Relaxed structures from a DFT study of these cases:
- Al (Fm-3m)
- pseudomorphic Al on Ru(0001)

They can include metastable forms and reference structures, such as a clean host or a free molecule. Learned potentials proposed many of the starting structures, and made any amorphous part.

Whole layers (AlRu8), relaxed in r2SCAN+rVV10 with the first 2 atoms held:
9
Lattice="2.6966 0 0 1.3483 2.3353 0 0 0 36.9" pbc="T T F"
Ru 0 0 2
Ru 2.697 1.557 4.127
Ru 2.697 0.001 6.242
Ru 2.697 1.559 8.382
Ru 2.697 0.003 10.509
Ru 2.697 1.56 12.645
Ru 2.697 0.004 14.747
Ru 2.697 1.561 16.868
Al 2.697 0.005 18.984

Whole layers (AlRu8), relaxed in r2SCAN+rVV10 with the first 2 atoms held:
9
Lattice="2.6966 0 0 1.3483 2.3353 0 0 0 36.9" pbc="T T F"
Ru 0 0 2
Ru 2.697 1.557 4.127
Ru 1.348 2.335 6.24
Ru 2.697 1.555 8.375
Ru 1.348 2.334 10.504
Ru 2.697 1.554 12.637
Ru 1.348 2.332 14.735
Ru 2.697 1.555 16.868
Al 1.348 0.776 18.991

Whole layers (AlRu8), relaxed in PBEsol with the first 2 atoms held:
9
Lattice="2.6911 0 0 1.3456 2.3306 0 0 0 36.8247" pbc="T T F"
Ru 0 0 1.996
Ru 2.691 1.554 4.118
Ru 1.346 2.33 6.23
Ru 2.691 1.552 8.367
Ru 1.346 2.328 10.491
Ru 2.691 1.551 12.624
Ru 1.346 2.328 14.725
Ru 2.691 1.551 16.841
Al 1.346 2.328 18.962

Whole layers (AlRu8), relaxed in rev-vdW-DF2 with the first 2 atoms held:
9
Lattice="2.7103 0 0 1.3552 2.3472 0 0 0 37.0874" pbc="T T F"
Ru 0 0 2.01
Ru 2.71 1.565 4.148
Ru 1.355 2.347 6.273
Ru 2.71 1.564 8.424
Ru 1.355 2.346 10.564
Ru 2.71 1.564 12.711
Ru 1.355 2.346 14.825
Ru 2.71 1.563 16.958
Al 1.355 2.346 19.087

Whole layers (AlRu8), relaxed in RPBE with the first 2 atoms held:
9
Lattice="2.7344 0 0 1.3672 2.3681 0 0 0 37.4173" pbc="T T F"
Ru 0 0 2.028
Ru 2.734 1.579 4.184
Ru 1.367 2.368 6.328
Ru 2.734 1.578 8.497
Ru 1.367 2.367 10.654
Ru 2.734 1.577 12.82
Ru 1.367 2.366 14.951
Ru 2.734 1.577 17.102
Al 1.367 2.367 19.25

Whole layers (Al2Ru8), relaxed in PBEsol with the first 2 atoms held:
10
Lattice="2.6911 0 0 1.3456 2.3306 0 0 0 36.8247" pbc="T T F"
Ru 0 0 1.996
Ru 2.691 1.554 4.118
Ru 2.691 0.002 6.229
Ru 2.691 1.557 8.366
Ru 2.691 0.005 10.491
Ru 2.691 1.56 12.624
Ru 2.691 0.008 14.731
Ru 2.691 1.562 16.831
Al 2.691 0.008 18.908
Al 1.346 0.784 21.285

Whole layers (Al2Ru8), relaxed in rev-vdW-DF2 with the first 2 atoms held:
10
Lattice="2.7103 0 0 1.3552 2.3472 0 0 0 37.0874" pbc="T T F"
Ru 0 0 2.01
Ru 2.71 1.565 4.148
Ru 0 0 6.273
Ru 2.71 1.566 8.423
Ru 2.71 0.001 10.563
Ru 2.71 1.566 12.71
Ru 2.71 0.002 14.831
Ru 2.71 1.567 16.948
Al 2.71 0.002 19.029
Al 1.355 0.785 21.423

Whole layers (Al2Ru8), relaxed in RPBE with the first 2 atoms held:
10
Lattice="2.7344 0 0 1.3672 2.3681 0 0 0 37.4173" pbc="T T F"
Ru 0 0 2.028
Ru 2.734 1.579 4.184
Ru 1.367 2.366 6.327
Ru 2.734 1.574 8.495
Ru 1.367 2.361 10.653
Ru 2.734 1.57 12.819
Ru 1.367 2.359 14.956
Ru 2.734 1.569 17.09
Al 1.367 2.358 19.19
Al 1.367 0.778 21.596

Whole layers (Al2Ru8), relaxed in r2SCAN+rVV10 with the first 2 atoms held:
10
Lattice="2.6966 0 0 1.3483 2.3353 0 0 0 36.9" pbc="T T F"
Ru 0 0 2
Ru 2.697 1.557 4.127
Ru 1.348 2.335 6.24
Ru 2.697 1.556 8.379
Ru 1.348 2.333 10.508
Ru 2.697 1.554 12.643
Ru 1.348 2.332 14.752
Ru 2.697 1.553 16.857
Al 1.348 2.331 18.929
Al 1.348 0.775 21.294

Whole layers (Al2Ru8), relaxed in r2SCAN+rVV10 with the first 2 atoms held:
10
Lattice="2.6966 0 0 1.3483 2.3353 0 0 0 36.9" pbc="T T F"
Ru 0 0 2
Ru 2.697 1.557 4.127
Ru 0 0 6.239
Ru 2.697 1.557 8.38
Ru 0 0 10.507
Ru 2.697 1.556 12.637
Ru 1.348 2.334 14.749
Ru 2.697 1.555 16.861
Al 1.348 2.333 18.923
Al 2.697 1.554 21.307

Whole layers (Al2Ru8), relaxed in r2SCAN+rVV10 with the first 2 atoms held:
10
Lattice="2.6966 0 0 1.3483 2.3353 0 0 0 36.9" pbc="T T F"
Ru 0 0 2
Ru 2.697 1.557 4.127
Ru 1.348 2.332 6.24
Ru 2.697 1.55 8.379
Ru 1.348 2.325 10.508
Ru 2.697 1.544 12.641
Ru 1.348 2.32 14.75
Ru 2.697 1.541 16.871
Al 1.348 0.762 18.941
Al 2.697 1.541 21.32

Whole layers (Al2Ru8), relaxed in r2SCAN+rVV10 with the first 2 atoms held:
10
Lattice="2.6966 0 0 1.3483 2.3353 0 0 0 36.9" pbc="T T F"
Ru 0 0 2
Ru 2.697 1.557 4.127
Ru 2.697 0.003 6.241
Ru 2.697 1.563 8.38
Ru 2.697 0.009 10.509
Ru 2.697 1.568 12.645
Ru 2.697 0.012 14.752
Ru 2.697 1.57 16.864
Al 1.348 0.791 18.944
Al 2.697 0.013 21.303

Whole layers (Al3Ru8), relaxed in PBEsol with the first 2 atoms held:
11
Lattice="2.6911 0 0 1.3456 2.3306 0 0 0 36.8247" pbc="T T F"
Ru 0 0 1.996
Ru 2.691 1.554 4.118
Ru 0 0 6.229
Ru 2.691 1.554 8.365
Ru 0 0 10.491
Ru 2.691 1.553 12.621
Ru 1.346 2.33 14.73
Ru 2.691 1.553 16.834
Al 1.346 2.33 18.916
Al 1.345 0.777 21.309
Al 2.691 1.554 23.751

Whole layers (Al3Ru8), relaxed in rev-vdW-DF2 with the first 2 atoms held:
11
Lattice="2.7103 0 0 1.3552 2.3472 0 0 0 37.0874" pbc="T T F"
Ru 0 0 2.01
Ru 2.71 1.565 4.148
Ru 0 0 6.273
Ru 2.71 1.565 8.422
Ru 0 0 10.564
Ru 2.71 1.565 12.707
Ru 0 0 14.83
Ru 2.71 1.565 16.95
Al 0 0 19.036
Al 1.356 0.782 21.443
Al 2.711 1.565 23.918

Whole layers (Al3Ru8), relaxed in RPBE with the first 2 atoms held:
11
Lattice="2.7344 0 0 1.3672 2.3681 0 0 0 37.4173" pbc="T T F"
Ru 0 0 2.028
Ru 2.734 1.579 4.184
Ru 0 0 6.327
Ru 2.734 1.579 8.495
Ru 2.734 0.001 10.655
Ru 2.734 1.58 12.817
Ru 2.734 0.001 14.958
Ru 2.734 1.58 17.095
Al 2.734 0.001 19.195
Al 1.367 0.788 21.607
Al 2.734 1.577 24.067

Whole layers (Al3Ru8), relaxed in r2SCAN+rVV10 with the first 2 atoms held:
11
Lattice="2.6966 0 0 1.3483 2.3353 0 0 0 36.9" pbc="T T F"
Ru 0 0 2
Ru 2.697 1.557 4.127
Ru 2.697 0.003 6.241
Ru 2.697 1.563 8.38
Ru 2.697 0.009 10.51
Ru 2.697 1.569 12.642
Ru 2.697 0.013 14.754
Ru 2.697 1.571 16.863
Al 2.697 0.014 18.933
Al 1.348 0.794 21.289
Al 2.697 1.573 23.679

Whole layers (Al3Ru8), relaxed in r2SCAN+rVV10 with the first 2 atoms held:
11
Lattice="2.6966 0 0 1.3483 2.3353 0 0 0 36.9" pbc="T T F"
Ru 0 0 2
Ru 2.697 1.557 4.127
Ru 1.348 2.332 6.241
Ru 2.697 1.549 8.379
Ru 1.348 2.324 10.508
Ru 2.697 1.542 12.641
Ru 1.348 2.318 14.752
Ru 2.697 1.539 16.858
Al 1.348 2.317 18.937
Al 1.348 0.76 21.303
Al 1.348 2.316 23.722

Whole layers (Al3Ru8), relaxed in r2SCAN+rVV10 with the first 2 atoms held:
11
Lattice="2.6966 0 0 1.3483 2.3353 0 0 0 36.9" pbc="T T F"
Ru 0 0 2
Ru 2.697 1.557 4.127
Ru 0 0 6.24
Ru 2.697 1.557 8.381
Ru 0 0 10.509
Ru 2.697 1.557 12.639
Ru 0 0 14.751
Ru 2.697 1.557 16.863
Al 0 0 18.931
Al 2.697 1.557 21.3
Al 0 0 23.695

Whole layers (Al3Ru8), relaxed in r2SCAN+rVV10 with the first 2 atoms held:
11
Lattice="2.6966 0 0 1.3483 2.3353 0 0 0 36.9" pbc="T T F"
Ru 0 0 2
Ru 2.697 1.557 4.127
Ru 1.348 2.333 6.24
Ru 2.697 1.551 8.38
Ru 1.348 2.327 10.509
Ru 2.697 1.547 12.639
Ru 1.348 2.324 14.753
Ru 2.697 1.545 16.865
Al 1.348 2.323 18.931
Al 2.697 1.544 21.284
Al 1.348 0.764 23.665

Whole layers (Al3Ru8), relaxed in r2SCAN+rVV10 with the first 2 atoms held:
11
Lattice="2.6966 0 0 1.3483 2.3353 0 0 0 36.9" pbc="T T F"
Ru 0 0 2
Ru 2.697 1.557 4.127
Ru 1.348 2.335 6.241
Ru 2.697 1.556 8.378
Ru 1.348 2.334 10.507
Ru 2.697 1.556 12.638
Ru 1.348 2.334 14.746
Ru 2.697 1.556 16.867
Al 1.348 0.777 18.946
Al 2.697 1.558 21.299
Al 2.697 0.002 23.687

Whole layers (Al3Ru8), relaxed in r2SCAN+rVV10 with the first 2 atoms held:
11
Lattice="2.6966 0 0 1.3483 2.3353 0 0 0 36.9" pbc="T T F"
Ru 0 0 2
Ru 2.697 1.557 4.127
Ru 1.348 2.335 6.24
Ru 2.697 1.556 8.377
Ru 1.348 2.334 10.507
Ru 2.697 1.556 12.636
Ru 1.348 2.334 14.746
Ru 2.697 1.555 16.866
Al 1.348 0.777 18.943
Al 2.697 1.556 21.315
Al 1.348 0.778 23.714

Whole layers (Al3Ru8), relaxed in r2SCAN+rVV10 with the first 2 atoms held:
11
Lattice="2.6966 0 0 1.3483 2.3353 0 0 0 36.9" pbc="T T F"
Ru 0 0 2
Ru 2.697 1.557 4.127
Ru 0 0 6.241
Ru 2.697 1.557 8.378
Ru 0 0 10.509
Ru 2.697 1.557 12.642
Ru 0 0 14.75
Ru 2.697 1.557 16.864
Al 1.348 0.779 18.955
Al 1.348 2.335 21.322
Al 1.348 0.778 23.747

Whole layers (Al3Ru8), relaxed in r2SCAN+rVV10 with the first 2 atoms held:
11
Lattice="2.6966 0 0 1.3483 2.3353 0 0 0 36.9" pbc="T T F"
Ru 0 0 2
Ru 2.697 1.557 4.127
Ru 0 0 6.241
Ru 2.697 1.558 8.378
Ru 2.697 0.001 10.508
Ru 2.697 1.558 12.641
Ru 2.697 0.001 14.748
Ru 2.697 1.558 16.866
Al 1.348 0.78 18.951
Al 2.697 0.002 21.307
Al 2.697 1.559 23.704

Whole layers (AlRu8, net moment 0.8 μB), relaxed in r2SCAN+rVV10 with the first 2 atoms held:
9
Lattice="2.6966 0 0 1.3483 2.3353 0 0 0 36.9" pbc="T T F"
Ru 0 0 2
Ru 2.697 1.557 4.127
Ru 0 0 6.239
Ru 2.697 1.557 8.379
Ru 0 0 10.523
Ru 2.697 1.558 12.622
Ru 0 0 14.738
Al 2.697 1.556 16.842
Ru 1.348 2.335 18.867

Whole layers (AlRu8, net moment 0.8 μB), relaxed in r2SCAN+rVV10 with the first 2 atoms held:
9
Lattice="2.6966 0 0 1.3483 2.3353 0 0 0 36.9" pbc="T T F"
Ru 0 0 2
Ru 2.697 1.557 4.127
Ru 1.348 2.335 6.238
Ru 2.697 1.556 8.378
Ru 1.348 2.334 10.525
Ru 2.697 1.556 12.62
Ru 1.348 2.334 14.729
Al 2.697 1.555 16.839
Ru 1.348 0.777 18.881

Whole layers (AlRu8), relaxed in PBEsol with the first 2 atoms held:
9
Lattice="2.6911 0 0 1.3456 2.3306 0 0 0 36.8247" pbc="T T F"
Ru 0 0 1.996
Ru 2.691 1.554 4.118
Ru 1.346 2.33 6.227
Ru 2.691 1.552 8.363
Ru 1.346 2.329 10.508
Ru 2.691 1.552 12.6
Ru 1.346 2.328 14.705
Al 2.691 1.551 16.825
Ru 1.346 0.775 18.845

Whole layers (AlRu8), relaxed in rev-vdW-DF2 with the first 2 atoms held:
9
Lattice="2.7103 0 0 1.3552 2.3472 0 0 0 37.0874" pbc="T T F"
Ru 0 0 2.01
Ru 2.71 1.565 4.148
Ru 1.355 2.347 6.27
Ru 2.71 1.564 8.422
Ru 1.355 2.346 10.581
Ru 2.71 1.563 12.688
Ru 1.355 2.345 14.809
Al 2.71 1.563 16.932
Ru 1.355 0.78 18.956

Whole layers (AlRu8), relaxed in RPBE with the first 2 atoms held:
9
Lattice="2.7344 0 0 1.3672 2.3681 0 0 0 37.4173" pbc="T T F"
Ru 0 0 2.028
Ru 2.734 1.579 4.184
Ru 1.367 2.367 6.324
Ru 2.734 1.577 8.493
Ru 1.367 2.366 10.671
Ru 2.734 1.576 12.794
Ru 1.367 2.365 14.933
Al 2.734 1.575 17.079
Ru 1.367 0.786 19.119
